Relaxed structures from a DFT study of a free-standing (001) film of 6 cation layers cut from tetragonal (P42/nmc) HfO2; indexed on a 3.6 × 3.6 × 5.2 Å cell, with 1 × (O replaced by NH) on each face per 25 Å² cell

They can include metastable forms, forms that only their symmetry keeps from distorting, and reference structures, such as a clean host or a free molecule. Many lattices were held, and may come from another functional. Learned potentials proposed many of the starting structures, and made any amorphous part.

A film (2 H, 12 Hf, 2 N and 22 O atoms), relaxed in r2SCAN+rVV10:
38
Lattice="5.0421 0 0 0 5.0421 0 0 0 31.2" pbc="T T F"
H 1.259 1.255 7.01
N 1.259 1.256 8.03
O 3.781 3.777 8.149
Hf 5.022 2.537 9.116
Hf 2.54 5.018 9.115
O 3.781 1.256 10.058
O 1.262 3.776 10.061
O 1.26 1.256 10.693
O 3.783 3.776 10.755
Hf 0.006 0.005 11.708
Hf 2.511 2.51 11.706
O 3.781 1.26 12.708
O 1.262 3.78 12.713
O 1.26 1.26 13.28
O 3.783 3.783 13.309
Hf 2.524 0.001 14.304
Hf 0.004 2.524 14.304
O 3.779 1.268 15.312
O 1.259 3.788 15.325
O 1.26 1.267 15.875
O 3.78 3.79 15.887
Hf 0.005 0.003 16.896
Hf 2.525 2.522 16.895
O 3.789 1.266 17.89
O 1.266 3.785 17.919
O 1.268 1.264 18.486
O 3.788 3.786 18.492
Hf 0.015 2.533 19.492
Hf 2.519 5.038 19.494
O 3.792 1.262 20.445
O 1.268 3.784 20.507
O 1.271 1.262 21.139
O 3.789 3.784 21.142
Hf 5.031 0.022 22.084
Hf 2.549 2.504 22.086
O 3.79 1.263 23.05
N 1.268 3.784 23.17
H 1.268 3.784 24.19

A film (2 H, 12 Hf, 2 N and 22 O atoms), relaxed in r2SCAN+rVV10:
38
Lattice="5.0421 0 0 0 5.0421 0 0 0 31.4" pbc="T T F"
H 3.522 3.764 6.997
N 3.597 3.765 8.013
O 1.211 1.307 8.27
Hf 4.917 2.57 9.08
Hf 2.4 0.013 9.22
O 3.919 1.109 9.941
O 1.09 3.757 10.185
O 3.614 3.736 10.659
O 1.45 1.127 10.985
Hf 4.858 0.018 11.62
Hf 2.359 2.669 11.907
O 4.071 1.649 12.522
O 1.094 4.029 12.899
O 3.618 4.04 13.237
O 1.579 1.658 13.654
Hf 4.867 2.683 14.232
Hf 2.352 0.012 14.547
O 4.115 1.026 15.122
O 1.094 3.694 15.554
O 3.615 3.694 15.845
O 1.594 1.026 16.278
Hf 4.873 0.012 16.853
Hf 2.346 2.683 17.168
O 4.101 1.659 17.745
O 1.097 4.04 18.162
O 3.615 4.03 18.5
O 1.551 1.65 18.878
Hf 4.881 2.67 19.492
Hf 2.338 0.019 19.78
O 3.972 1.128 20.414
O 1.094 3.737 20.741
O 3.612 3.758 21.215
O 1.399 1.11 21.459
Hf 4.922 0.014 22.18
Hf 2.396 2.571 22.32
O 3.734 1.309 23.13
N 1.077 3.767 23.387
H 1.003 3.766 24.403
